Relaxed structures: Si/Si0.71875Ge0.15625Sn0.125 on Si0.71875Ge0.15625Sn0.125(110)

Each layer is strained to the substrate's lattice, and an alloy is one quasirandom cell.

Bulk Si, strained in its (110) plane (Si), relaxed in r2SCAN+rVV10:
{"group": "Imma", "cell": {"a": 3.791, "b": 3.962, "c": 5.603}, "sites": [["Si", "4e", 0, 0.25, 0.1227]]}

Bulk Si0.71875Ge0.15625Sn0.125, strained in its (110) plane (5 Ge, 23 Si and 4 Sn atoms), relaxed in r2SCAN+rVV10:
32
Lattice="7.9238 0 0 0 11.206 0 0 0 7.9114" pbc="T T T"
Si 3.918 11.069 0.901
Si 1.956 4.206 0.994
Si 5.952 4.456 0.968
Si 3.898 5.644 1.009
Si 0.054 5.661 0.989
Si 1.968 9.73 0.978
Si 0.053 11.15 1.027
Si 5.96 9.874 1.084
Sn 3.852 1.351 2.937
Si 1.865 2.867 2.931
Si 0.02 7.059 2.933
Si 3.938 7.063 2.936
Si 5.942 8.419 2.948
Si 0.135 1.319 2.957
Sn 6.068 2.903 2.956
Si 1.98 8.404 2.955
Si 5.985 9.842 4.844
Ge 1.959 4.153 4.945
Ge 0.035 5.684 4.948
Ge 3.918 5.662 4.923
Si 0.059 11.153 4.901
Si 5.952 4.406 4.969
Si 1.946 9.7 4.952
Ge 3.916 11.077 5.035
Ge 0.101 1.29 6.928
Sn 5.917 2.813 6.939
Si 1.961 8.386 6.932
Sn 5.967 8.377 6.934
Si 3.85 1.298 6.959
Si 1.994 2.769 6.962
Si 0.141 6.958 6.957
Si 3.825 6.965 6.951

A superlattice of the two layers (10 Ge, 110 Si and 8 Sn atoms), relaxed in r2SCAN:
128
Lattice="7.9238 0 0 0 11.206 0 0 0 30.9855" pbc="T T T"
Si 1.988 4.155 0.946
Si 3.92 0.001 1.004
Si 0.042 5.565 0.979
Si 3.921 5.588 0.956
Si 1.982 9.789 0.967
Si 0.031 11.181 0.985
Si 5.938 4.303 1.077
Si 5.933 9.92 1.064
Si 0.009 1.435 2.856
Si 3.952 1.436 2.881
Si 1.983 2.793 2.877
Si 5.941 2.804 2.894
Si 0.012 7.026 2.854
Si 3.948 7.027 2.85
Si 1.981 8.393 2.873
Si 5.94 8.396 2.872
Si 1.979 4.236 4.758
Si 5.944 4.219 4.783
Si 3.966 5.599 4.753
Si 7.918 5.602 4.756
Si 1.98 9.837 4.755
Si 5.943 9.815 4.772
Si 3.967 11.199 4.76
Si 7.918 11.203 4.752
Si 1.98 8.403 6.649
Si 3.962 1.422 6.653
Si 7.922 1.422 6.655
Si 1.98 2.799 6.652
Si 5.943 2.797 6.669
Si 0 7.029 6.652
Si 3.961 7.028 6.652
Si 5.944 8.399 6.668
Si 5.944 4.231 8.549
Si 0.002 5.604 8.548
Si 1.98 9.823 8.55
Si 3.96 11.197 8.542
Si 1.98 4.226 8.553
Si 3.96 5.603 8.553
Si 5.943 9.826 8.559
Si 0.002 11.199 8.554
Si -0.001 1.424 10.45
Si 3.963 1.426 10.424
Si 1.982 2.795 10.448
Si 5.942 2.796 10.426
Si 0.002 7.024 10.451
Si 3.961 7.026 10.457
Si 1.98 8.405 10.454
Si 5.944 8.402 10.457
Si 3.964 0.016 12.32
Si 5.94 4.208 12.317
Si 0 5.576 12.335
Si 1.984 9.85 12.341
Si 5.94 9.838 12.348
Si 7.921 0.009 12.359
Si 1.985 4.211 12.354
Si 3.963 5.589 12.351
Si 3.962 1.419 14.228
Si 5.943 2.807 14.22
Si 0.011 7.037 14.197
Si 3.951 7.032 14.241
Si 1.973 8.389 14.206
Si 5.954 8.384 14.223
Si 0 1.428 14.273
Si 1.98 2.802 14.273
Si 5.957 4.357 16.003
Si 3.959 11.06 16.004
Si 0.008 5.68 16.121
Si 1.968 9.763 16.12
Si 5.97 9.777 16.128
Si 1.949 4.265 16.157
Si 3.943 5.64 16.163
Si 0.022 11.168 16.153
Si 0.126 1.299 18.108
Sn 3.855 1.329 18.06
Si 1.861 2.861 18.059
Sn 6.068 2.89 18.068
Si 0.007 7.049 18.081
Si 3.954 7.053 18.086
Si 1.98 8.401 18.083
Si 5.945 8.417 18.076
Si 5.984 9.847 19.968
Si 0.066 11.142 20.049
Ge 1.962 4.133 20.085
Si 5.951 4.399 20.085
Ge 0.04 5.673 20.091
Ge 3.915 5.656 20.069
Si 1.946 9.678 20.096
Ge 3.907 11.072 20.175
Ge 0.104 1.282 22.069
Si 3.848 1.291 22.105
Si 1.996 2.761 22.105
Sn 5.917 2.805 22.064
Si 0.138 6.947 22.102
Si 3.826 6.954 22.096
Si 1.961 8.373 22.08
Sn 5.966 8.373 22.058
Si 1.957 4.197 24.044
Si 5.952 4.433 24.025
Si 0.051 5.646 24.044
Si 1.97 9.725 24.032
Si 3.919 11.068 23.966
Si 3.902 5.63 24.06
Si 5.959 9.867 24.126
Si 0.053 11.142 24.076
Si 0.136 1.306 26.004
Sn 3.848 1.337 26.021
Si 1.862 2.86 25.979
Sn 6.069 2.893 26.034
Si 0.019 7.052 25.981
Si 3.941 7.053 25.977
Si 1.982 8.391 26.002
Si 5.942 8.409 25.987
Si 5.99 9.822 27.889
Si 0.065 11.13 27.936
Ge 1.954 4.159 27.984
Si 5.957 4.415 28.046
Ge 0.037 5.704 28.011
Ge 3.918 5.663 27.964
Si 1.941 9.663 28.011
Ge 3.912 11.044 28.117
Ge 0.105 1.278 29.942
Si 3.85 1.295 30.025
Si 1.997 2.758 29.979
Sn 5.921 2.798 30.005
Si 3.837 6.947 30
Si 1.967 8.382 30.02
Sn 5.958 8.389 30.002
Si 0.126 6.938 30.055
